Relaxed structures from a DFT study of O on C's site in SiC (P63mc); 4H polytype

They can include metastable forms, forms that only their symmetry keeps from distorting, and reference structures, such as a clean host or a free molecule. Many lattices were held, and may come from another functional. Learned potentials proposed many of the starting structures, and made any amorphous part.

A supercell with the defect (47 C, 1 O and 48 Si atoms), relaxed in r2SCAN:
96
Lattice="9.2337 5.3311 0 -9.2337 5.3311 0 0 5.3311 10.0772" pbc="T T T"
Si 1.549 2.671 0.019
Si -9.215 5.324 0.002
Si -6.135 5.328 0.023
Si 3.079 5.323 0.005
Si -1.538 7.994 0.002
Si 1.561 7.986 0.014
C -1.54 2.651 1.859
C 1.534 2.68 1.913
C -6.156 5.331 1.908
C -3.091 5.333 1.873
C -0.01 5.337 1.884
C 3.07 5.329 1.903
C 6.155 5.338 1.874
C -4.621 7.999 1.889
C -1.556 8.006 1.883
C 1.554 7.998 1.891
C 4.617 7.995 1.89
C -0.008 10.668 1.896
Si -0.002 1.78 2.525
Si -4.623 4.44 2.521
Si -1.562 4.431 2.474
Si 4.616 4.444 2.519
Si 1.524 4.454 2.54
Si -6.159 7.112 2.529
Si -3.084 7.109 2.514
Si -0.006 7.132 2.484
Si 3.081 7.107 2.53
Si 6.158 7.111 2.517
Si -1.547 9.783 2.516
Si 1.535 9.772 2.527
C -1.589 4.433 4.346
C -6.165 7.115 4.422
C -3.089 7.11 4.407
C 3.075 7.105 4.423
C 6.16 7.122 4.418
C -0.02 7.151 4.356
C -4.626 9.778 4.416
C -1.555 9.793 4.406
C 1.525 9.762 4.425
C 4.594 9.772 4.409
C -0.003 12.445 4.42
C 1.483 4.476 4.471
Si -0.115 5.393 4.89
Si -3.112 5.331 5.017
Si -4.623 8 5.04
Si -1.558 8.025 5.016
Si 1.525 7.974 5.048
Si 4.614 7.999 5.042
Si 7.705 8.019 5.045
Si -3.085 10.681 5.04
Si -0.007 10.665 5.042
Si 3.058 10.658 5.042
Si 3.07 5.338 5.057
Si -7.706 8.002 5.057
O -0.503 5.602 6.507
C 1.503 7.883 6.942
C -4.602 7.988 6.927
C -1.571 8.05 6.909
C 4.628 7.995 6.928
C -6.092 10.638 6.932
C 3.05 10.623 6.929
C -3.057 10.704 6.927
C 0.007 10.653 6.928
C 6.089 10.664 6.91
C 1.591 13.29 6.933
C -1.461 13.417 6.94
Si -1.679 6.298 7.476
Si 3.058 8.832 7.56
Si -6.124 8.87 7.556
Si -3.086 8.925 7.553
Si 0 8.863 7.555
Si 6.173 8.9 7.554
Si 1.543 11.529 7.559
Si 4.576 11.538 7.555
Si -4.595 11.56 7.558
Si -1.504 11.595 7.556
Si 1.578 6.038 7.659
Si 0.178 14.283 7.65
C -1.512 6.203 9.371
C -3.073 8.886 9.446
C 0.009 8.882 9.45
C 6.161 8.885 9.447
C -1.531 11.556 9.449
C 1.569 6.224 9.526
C -6.146 8.887 9.454
C 3.08 8.88 9.457
C 1.548 11.546 9.455
C 4.616 11.548 9.452
C -4.609 11.552 9.452
C 0.016 14.196 9.516
Si -1.527 7.987 10.045
Si -4.611 7.995 10.075
Si -3.073 10.666 10.065
Si 0.006 10.662 10.068
Si 6.164 10.658 10.054
Si -4.613 13.326 10.075

A supercell with the defect (47 C, 1 O and 48 Si atoms), relaxed in HSE06:
96
Lattice="9.2337 5.3311 0 -9.2337 5.3311 0 0 5.3311 10.0772" pbc="T T T"
Si 1.549 2.67 0.019
Si -9.215 5.324 0.004
Si -6.135 5.328 0.023
Si 3.079 5.323 0.004
Si -1.538 7.994 0.001
Si 1.561 7.987 0.013
C -1.54 2.65 1.859
C 1.534 2.679 1.914
C -6.156 5.331 1.908
C -3.091 5.333 1.873
C -0.01 5.337 1.884
C 3.07 5.329 1.904
C 6.155 5.339 1.874
C -4.621 7.999 1.89
C -1.556 8.006 1.883
C 1.554 7.997 1.891
C 4.617 7.995 1.891
C -0.008 10.668 1.897
Si -0.003 1.78 2.526
Si -4.623 4.439 2.521
Si -1.562 4.43 2.473
Si 4.616 4.444 2.519
Si 1.524 4.454 2.541
Si -6.159 7.112 2.529
Si -3.084 7.108 2.514
Si -0.006 7.132 2.483
Si 3.081 7.107 2.53
Si 6.158 7.111 2.517
Si -1.547 9.783 2.516
Si 1.535 9.771 2.527
C -1.59 4.432 4.345
C -6.165 7.115 4.423
C -3.089 7.11 4.407
C 3.075 7.105 4.423
C 6.161 7.122 4.419
C -0.02 7.153 4.355
C -4.626 9.778 4.416
C -1.555 9.793 4.406
C 1.525 9.761 4.426
C 4.594 9.772 4.409
C -0.003 12.444 4.42
C 1.483 4.476 4.471
Si -0.116 5.394 4.889
Si -3.112 5.33 5.016
Si -4.623 8 5.04
Si -1.558 8.025 5.016
Si 1.525 7.973 5.049
Si 4.614 7.999 5.042
Si 7.706 8.019 5.046
Si -3.085 10.681 5.04
Si -0.007 10.664 5.041
Si 3.058 10.657 5.042
Si 3.07 5.337 5.057
Si -7.705 8.002 5.057
O -0.505 5.604 6.504
C 1.502 7.878 6.944
C -4.601 7.988 6.927
C 4.629 7.995 6.928
C -1.571 8.051 6.909
C -6.092 10.638 6.932
C 3.049 10.621 6.929
C -3.055 10.706 6.928
C 0.008 10.653 6.928
C 6.088 10.664 6.91
C 1.591 13.29 6.934
C -1.456 13.421 6.942
Si -1.679 6.298 7.474
Si 3.056 8.83 7.56
Si -6.124 8.87 7.557
Si -3.086 8.926 7.552
Si 0.001 8.862 7.555
Si 6.173 8.9 7.555
Si 1.543 11.529 7.559
Si 4.575 11.538 7.555
Si -4.595 11.56 7.558
Si -1.502 11.598 7.556
Si 1.575 6.031 7.659
Si 0.182 14.289 7.651
C -1.512 6.203 9.371
C -3.073 8.886 9.446
C 6.16 8.885 9.447
C -1.531 11.556 9.45
C 1.568 6.223 9.526
C -6.146 8.887 9.454
C 0.009 8.882 9.45
C 3.08 8.88 9.457
C 1.548 11.546 9.455
C 4.615 11.549 9.452
C -4.609 11.553 9.453
C 0.017 14.197 9.516
Si -1.527 7.986 10.044
Si -4.611 7.995 10.075
Si -3.073 10.666 10.064
Si 0.006 10.662 10.068
Si 6.165 10.659 10.053
Si -4.613 13.326 10.074

A supercell with the defect (47 C, 1 O and 48 Si atoms), relaxed in PBEsol:
96
Lattice="9.2337 5.3311 0 -9.2337 5.3311 0 0 5.3311 10.0772" pbc="T T T"
Si 1.549 2.674 0.02
Si -9.215 5.324 0.002
Si -6.135 5.33 0.02
Si 3.079 5.325 0.004
Si -1.54 7.993 0.003
Si 1.56 7.987 0.011
C -1.539 2.651 1.86
C 1.533 2.68 1.914
C -6.157 5.332 1.906
C -3.091 5.334 1.874
C -0.01 5.338 1.884
C 3.07 5.33 1.903
C 6.154 5.338 1.874
C -4.622 7.999 1.889
C -1.557 8.006 1.885
C 1.553 7.999 1.89
C 4.617 7.995 1.889
C -0.008 10.667 1.896
Si -0.003 1.78 2.526
Si -4.623 4.44 2.521
Si -1.561 4.431 2.475
Si 4.616 4.444 2.519
Si 1.524 4.454 2.54
Si -6.159 7.112 2.528
Si -3.085 7.108 2.516
Si -0.006 7.132 2.485
Si 3.08 7.108 2.529
Si 6.157 7.111 2.517
Si -1.548 9.782 2.517
Si 1.535 9.772 2.527
C -1.588 4.432 4.352
C -6.165 7.114 4.421
C -3.089 7.109 4.408
C -0.019 7.15 4.362
C 3.074 7.106 4.421
C 6.159 7.12 4.417
C -4.626 9.778 4.415
C -1.555 9.791 4.407
C 1.525 9.763 4.424
C 4.595 9.772 4.409
C -0.004 12.444 4.42
C 1.487 4.474 4.466
Si -0.106 5.387 4.887
Si -3.11 5.331 5.019
Si -4.624 8 5.04
Si -1.558 8.023 5.018
Si 1.527 7.978 5.049
Si 4.614 7.999 5.041
Si 7.702 8.016 5.046
Si -3.086 10.68 5.041
Si -0.008 10.664 5.041
Si 3.058 10.659 5.041
Si 3.07 5.337 5.053
Si -7.705 8.002 5.053
O -0.453 5.57 6.544
C 1.507 7.892 6.942
C -4.604 7.989 6.927
C -1.565 8.045 6.909
C 4.627 7.995 6.927
C -6.1 10.641 6.928
C 3.051 10.624 6.928
C -3.057 10.702 6.927
C 0.006 10.654 6.927
C 6.096 10.662 6.91
C 1.584 13.294 6.93
C -1.467 13.409 6.941
Si -1.672 6.294 7.487
Si 3.058 8.835 7.56
Si -6.131 8.874 7.555
Si -3.086 8.923 7.553
Si 0.002 8.867 7.554
Si 6.17 8.896 7.554
Si 1.542 11.532 7.558
Si 4.577 11.54 7.555
Si -4.598 11.56 7.557
Si -1.506 11.594 7.556
Si 0.152 14.267 7.641
Si 1.58 6.067 7.652
C -1.512 6.204 9.376
C -3.073 8.886 9.446
C 0.009 8.884 9.45
C 6.16 8.885 9.447
C -1.532 11.555 9.449
C 1.567 6.227 9.522
C -6.148 8.889 9.451
C 3.08 8.882 9.456
C 1.548 11.547 9.453
C 4.616 11.549 9.452
C -4.609 11.553 9.451
C 0.013 14.197 9.511
Si -1.527 7.987 10.046
Si -4.612 7.996 10.074
Si -3.074 10.666 10.064
Si 0.006 10.664 10.067
Si 6.164 10.66 10.055
Si -4.614 13.326 10.074

A supercell with the defect (47 C, 1 O and 48 Si atoms), relaxed in RPBE:
96
Lattice="9.2337 5.3311 0 -9.2337 5.3311 0 0 5.3311 10.0772" pbc="T T T"
Si 1.549 2.673 0.02
Si -9.215 5.324 0.003
Si -6.136 5.329 0.021
Si 3.079 5.324 0.004
Si -1.54 7.993 0.002
Si 1.56 7.987 0.011
C -1.54 2.65 1.86
C 1.533 2.68 1.914
C -6.157 5.331 1.907
C -3.091 5.334 1.873
C -0.01 5.337 1.884
C 3.07 5.329 1.903
C 6.154 5.339 1.874
C -4.622 7.999 1.889
C -1.558 8.006 1.885
C 1.553 7.998 1.89
C 4.617 7.995 1.89
C -0.008 10.668 1.897
Si -0.003 1.78 2.526
Si -4.623 4.44 2.521
Si -1.562 4.43 2.473
Si 4.616 4.444 2.519
Si 1.525 4.454 2.54
Si -6.159 7.112 2.528
Si -3.085 7.109 2.515
Si -0.006 7.133 2.483
Si 3.081 7.108 2.53
Si 6.158 7.111 2.518
Si -1.548 9.782 2.517
Si 1.535 9.772 2.528
C -1.59 4.431 4.349
C -6.165 7.114 4.421
C -3.089 7.109 4.407
C 3.075 7.106 4.421
C 6.16 7.122 4.418
C -0.019 7.152 4.359
C -4.626 9.778 4.415
C -1.555 9.792 4.406
C 1.525 9.761 4.425
C 4.594 9.772 4.409
C -0.004 12.444 4.42
C 1.486 4.474 4.467
Si -0.107 5.389 4.881
Si -3.111 5.331 5.017
Si -4.624 8 5.04
Si -1.558 8.024 5.017
Si 4.614 7.999 5.042
Si 7.704 8.017 5.048
Si -3.086 10.681 5.041
Si -0.008 10.664 5.042
Si 3.058 10.658 5.041
Si 3.07 5.338 5.054
Si -7.705 8.002 5.054
Si 1.527 7.976 5.051
O -0.46 5.577 6.536
C 1.504 7.88 6.945
C -4.603 7.988 6.927
C -1.567 8.047 6.909
C 4.628 7.996 6.928
C -6.097 10.641 6.928
C 3.049 10.621 6.929
C -3.056 10.705 6.928
C 0.006 10.653 6.928
C 6.093 10.662 6.91
C 1.586 13.292 6.93
C -1.458 13.417 6.943
Si -1.678 6.297 7.486
Si 3.055 8.83 7.56
Si -6.13 8.873 7.555
Si -3.086 8.925 7.553
Si 0.002 8.864 7.555
Si 6.172 8.897 7.554
Si 1.541 11.531 7.559
Si 4.575 11.539 7.555
Si -4.598 11.561 7.557
Si -1.504 11.598 7.555
Si 0.172 14.291 7.646
Si 1.569 6.04 7.656
C -1.512 6.203 9.375
C -3.073 8.886 9.446
C 0.009 8.883 9.45
C 6.16 8.885 9.447
C -1.532 11.556 9.449
C 1.567 6.227 9.525
C -6.147 8.889 9.452
C 3.08 8.881 9.456
C 1.548 11.547 9.454
C 4.616 11.549 9.452
C -4.61 11.553 9.451
C 0.013 14.197 9.514
Si -1.528 7.987 10.045
Si -4.612 7.996 10.074
Si -3.074 10.666 10.064
Si 0.006 10.664 10.067
Si 6.164 10.659 10.054
Si -4.614 13.327 10.074
